Relaxed structures: Fm-3m NbN(100) on Fm-3m ThO2(110)

9 cells of NbN(100) on 4 of ThO2(110), with [01-2] along [1-1-1]; the film is strained by +3.6% and −2.3% in the plane and +0.1% along its normal. The learned potential PET-MAD placed the film on the substrate, for up to three pairs of terminations. DFT then relaxed up to 6 Å on each side of the interface, with the rest of the substrate held and the rest of the film rigid, and the same atoms of each slab alone.

The interface (54 N, 54 Nb, 80 O and 40 Th atoms), relaxed in r2SCAN+rVV10:
228
Lattice="7.9049 5.5896 0 -7.9049 5.5896 0 0 0 44.8" pbc="T T F"
O 0 1.472 6.763
O -3.952 4.104 6.766
O 0 4.104 6.766
O 3.953 4.104 6.766
O -3.952 7.061 6.763
O 0 7.061 6.763
O 3.953 7.061 6.763
O 0 9.694 6.766
Th -1.971 2.789 6.869
Th 1.982 2.789 6.869
Th -1.971 8.378 6.869
Th 1.982 8.378 6.869
Th -3.951 5.586 8.54
Th 0.002 5.586 8.54
Th 3.954 5.585 8.54
Th 0.002 11.175 8.54
O -1.974 1.411 8.665
O 1.979 1.411 8.665
O -1.976 4.168 8.666
O 1.977 4.168 8.666
O -1.974 7 8.665
O 1.979 7 8.665
O -1.976 9.758 8.666
O 1.977 9.758 8.666
O -0.001 1.395 10.64
O -3.953 4.188 10.638
O -0.001 4.188 10.638
O 3.952 4.188 10.638
O -3.954 6.985 10.64
O -0.001 6.985 10.64
O 3.951 6.985 10.64
O -0.001 9.777 10.638
Th -1.975 2.793 10.659
Th 1.978 2.793 10.659
Th -1.975 8.383 10.659
Th 1.978 8.383 10.659
Th 0 0 12.609
O -1.976 1.397 12.609
O 1.976 1.397 12.609
O -5.929 4.192 12.609
O -1.976 4.192 12.609
O 1.976 4.192 12.609
O 5.929 4.192 12.609
Th -3.952 5.59 12.609
Th 0 5.59 12.609
Th 3.952 5.59 12.609
O -1.976 6.987 12.609
O 1.976 6.987 12.609
O 0 1.397 14.585
Th -1.976 2.795 14.585
Th 1.976 2.795 14.585
O -3.952 4.192 14.585
O 0 4.192 14.585
O 3.952 4.192 14.585
O -3.952 6.987 14.585
O 0 6.987 14.585
O 3.952 6.987 14.585
Th -1.976 8.384 14.585
Th 1.976 8.384 14.585
O 0 9.782 14.585
Th 0 0 16.561
O -1.976 1.397 16.561
O 1.976 1.397 16.561
O -5.929 4.192 16.561
O -1.976 4.192 16.561
O 1.976 4.192 16.561
O 5.929 4.192 16.561
Th -3.952 5.59 16.561
Th 0 5.59 16.561
Th 3.952 5.59 16.561
O -1.976 6.987 16.561
O 1.976 6.987 16.561
O 0 1.397 18.538
Th -1.976 2.795 18.538
Th 1.976 2.795 18.538
O -3.952 4.192 18.538
O 0 4.192 18.538
O 3.952 4.192 18.538
O -3.952 6.987 18.538
O 0 6.987 18.538
O 3.952 6.987 18.538
Th -1.976 8.384 18.538
Th 1.976 8.384 18.538
O 0 9.782 18.538
O -1.95 4.189 20.496
O 1.945 4.198 20.532
Th -7.895 5.592 20.473
Th -3.942 5.592 20.482
Th -0.01 5.582 20.52
Th 3.939 5.587 20.504
O -5.895 6.979 20.493
O -1.929 6.995 20.524
O 1.966 6.981 20.536
O 5.891 6.986 20.515
O -2 9.756 20.528
O 1.971 9.772 20.511
O -0.013 1.424 22.342
O -3.947 4.197 22.373
O -0.045 9.76 22.416
Th -2.008 2.743 22.529
Th 1.973 2.781 22.533
O 3.972 4.212 22.503
O -3.847 7.028 22.464
O 3.963 6.97 22.483
Th -1.976 8.397 22.503
Th 2.013 8.382 22.549
O -0.103 4.198 22.59
O 0.039 7.021 22.582
O -5.947 6.846 24.166
O -1.783 1.304 24.337
Th -4.069 5.517 24.325
Th 0.024 11.159 24.264
Th 0.251 5.609 24.444
Th 4.065 5.586 24.422
O 1.853 9.8 24.374
O 1.939 4.118 24.515
O -2.022 9.72 24.542
O 2.177 6.889 24.599
O -1.888 6.224 24.725
O -3.202 3.482 24.853
N -1.011 3.814 26.698
Nb -3.246 3.426 26.837
N 3.417 4.39 26.795
N -3.951 5.588 26.806
N 4.892 6.769 26.834
N -0.314 10.654 26.763
N 1.461 1.75 26.884
N 0.523 6.194 26.894
N -1.99 7.963 26.928
Nb -0.933 1.737 27.003
Nb 1.339 3.871 27.014
Nb 5.566 4.452 27.041
Nb -1.766 5.818 26.997
N 2.364 8.723 26.959
Nb -6.106 5.148 27.14
Nb 2.614 6.696 27.055
Nb -4.243 7.807 27.111
Nb 0.14 8.48 27.125
Nb -1.227 3.66 28.977
Nb 3.163 4.317 29.014
Nb -3.731 5.613 29.015
Nb 5.059 6.862 29.002
Nb -0.322 10.514 29.013
Nb 1.36 1.874 29.059
Nb 0.679 6.274 29.056
Nb -2.187 8.01 29.11
Nb 2.284 8.504 29.148
N -0.712 1.491 29.181
N -3.421 3.404 29.157
N 0.97 4.048 29.167
N 5.372 4.638 29.192
N -5.987 5.214 29.187
N -1.52 5.845 29.174
N 2.918 6.42 29.212
N -4.364 7.729 29.223
N 0.047 8.359 29.22
N -1.079 3.614 31.221
N 1.503 1.784 31.297
N 3.289 4.225 31.254
N -3.736 5.502 31.253
N 0.639 6.132 31.283
N 5.011 6.766 31.28
N -1.983 7.976 31.32
N 2.441 8.59 31.329
N -0.222 10.468 31.255
Nb -3.25 3.358 31.417
Nb 1.107 3.963 31.423
Nb 5.502 4.577 31.43
Nb -1.522 5.757 31.446
Nb -4.162 7.639 31.438
Nb 0.238 8.309 31.432
Nb -0.667 1.423 31.459
Nb -5.912 5.18 31.45
Nb 2.866 6.354 31.462
N -0.991 1.666 33.516
Nb 1.205 1.977 33.516
N -3.626 3.53 33.516
Nb -1.43 3.84 33.516
N 0.766 4.151 33.516
Nb 2.962 4.461 33.516
N 5.157 4.772 33.516
N -6.261 5.393 33.516
Nb -4.065 5.703 33.516
N -1.869 6.014 33.516
Nb 0.326 6.324 33.516
N 2.522 6.635 33.516
Nb 4.718 6.946 33.516
N -4.504 7.877 33.516
Nb -2.308 8.188 33.516
N -0.113 8.498 33.516
Nb 2.083 8.809 33.516
Nb -0.552 10.672 33.516
N 1.207 1.98 35.677
N -1.428 3.843 35.677
N 2.963 4.464 35.677
N -4.063 5.706 35.677
N 0.328 6.327 35.677
N 4.72 6.949 35.677
N -2.307 8.191 35.677
N 2.085 8.812 35.677
N -0.55 10.675 35.677
Nb -0.988 1.671 35.857
Nb -3.623 3.535 35.857
Nb 0.768 4.156 35.857
Nb 5.16 4.777 35.857
Nb -6.258 5.398 35.857
Nb -1.867 6.019 35.857
Nb 2.525 6.64 35.857
Nb -4.502 7.882 35.857
Nb -0.11 8.503 35.857
Nb 1.206 1.985 37.779
Nb -1.429 3.849 37.779
Nb 2.963 4.47 37.779
Nb -4.064 5.712 37.779
Nb 0.328 6.333 37.779
Nb 4.72 6.954 37.779
Nb -2.307 8.196 37.779
Nb 2.085 8.817 37.779
Nb -0.55 10.68 37.779
N -0.988 1.673 38.047
N -3.623 3.536 38.047
N 0.768 4.157 38.047
N 5.16 4.778 38.047
N -6.258 5.399 38.047
N -1.867 6.02 38.047
N 2.525 6.641 38.047
N -4.501 7.883 38.047
N -0.11 8.505 38.047

The strained slab of Fm-3m NbN(100) alone (54 N and 54 Nb atoms), relaxed in r2SCAN+rVV10:
108
Lattice="7.9049 5.5896 0 -7.9049 5.5896 0 0 0 25.6" pbc="T T F"
N 1.068 2.106 7.073
N 7.211 5.187 7.13
N -2.513 8.34 7.109
N 2.82 4.589 7.211
N -4.198 5.819 7.188
N 0.239 6.426 7.24
N 4.628 7.071 7.184
N 1.9 8.949 7.209
N -1.582 3.967 7.265
Nb -1.08 1.768 7.473
Nb 3.224 2.394 7.467
Nb -3.817 3.654 7.511
Nb 0.61 4.225 7.494
Nb 5.027 4.885 7.477
Nb -6.458 5.579 7.472
Nb -2.008 6.24 7.485
Nb 2.446 6.8 7.497
Nb -0.337 8.603 7.483
Nb 1.146 2.009 9.402
Nb -4.171 5.689 9.448
Nb -2.332 8.239 9.403
Nb -0.572 10.745 9.424
N -1.105 1.761 9.543
N 3.342 2.366 9.535
Nb -1.389 4.001 9.493
Nb 2.999 4.627 9.467
Nb 0.159 6.271 9.481
Nb 4.586 6.913 9.465
Nb 2.095 8.911 9.453
N -3.592 3.543 9.588
N 0.829 4.171 9.572
N 5.189 4.793 9.575
N -6.327 5.453 9.597
N -2.036 6.089 9.607
N 2.338 6.735 9.588
N -0.134 8.536 9.565
N 1.058 2.083 11.63
N -2.481 8.314 11.633
N -1.612 3.992 11.686
N 2.791 4.602 11.67
N 7.183 5.21 11.656
N -4.233 5.817 11.673
N 0.185 6.43 11.688
N 4.586 7.047 11.673
N 1.896 8.958 11.664
Nb -1.151 1.841 11.827
Nb 3.218 2.434 11.825
Nb -3.815 3.638 11.814
Nb 0.591 4.245 11.801
Nb 4.97 4.875 11.821
Nb 2.347 6.827 11.838
Nb -0.308 8.627 11.827
Nb -6.475 5.535 11.85
Nb -2.081 6.192 11.855
N -0.818 1.597 13.901
Nb 1.377 1.908 13.901
N -3.453 3.46 13.901
Nb -1.258 3.771 13.901
N 0.938 4.082 13.901
Nb 3.134 4.392 13.901
N 5.33 4.703 13.901
N -6.088 5.324 13.901
Nb -3.893 5.634 13.901
N -1.697 5.945 13.901
Nb 0.499 6.255 13.901
N 2.695 6.566 13.901
Nb 4.891 6.876 13.901
N -4.332 7.808 13.901
Nb -2.136 8.118 13.901
N 0.06 8.429 13.901
Nb 2.256 8.739 13.901
Nb -0.379 10.603 13.901
N 1.379 1.911 16.062
N -1.256 3.774 16.062
N 3.136 4.395 16.062
N -3.891 5.637 16.062
N 0.501 6.258 16.062
N 4.893 6.879 16.062
N -2.134 8.121 16.062
N 2.258 8.742 16.062
N -0.377 10.606 16.062
Nb -0.816 1.602 16.241
Nb -3.451 3.465 16.241
Nb 0.941 4.087 16.241
Nb 5.332 4.707 16.241
Nb -6.086 5.329 16.241
Nb -1.694 5.95 16.241
Nb 2.697 6.571 16.241
Nb -4.329 7.813 16.241
Nb 0.063 8.434 16.241
Nb 1.379 1.916 18.164
Nb -1.256 3.779 18.164
Nb 3.135 4.4 18.164
Nb -3.891 5.643 18.164
Nb 0.501 6.264 18.164
Nb 4.892 6.885 18.164
Nb -2.134 8.127 18.164
Nb 2.257 8.748 18.164
Nb -0.378 10.611 18.164
N -0.816 1.604 18.432
N -3.451 3.467 18.432
N 0.941 4.088 18.432
N 5.333 4.709 18.432
N -6.085 5.33 18.432
N -1.694 5.951 18.432
N 2.698 6.572 18.432
N -4.329 7.814 18.432
N 0.063 8.435 18.432
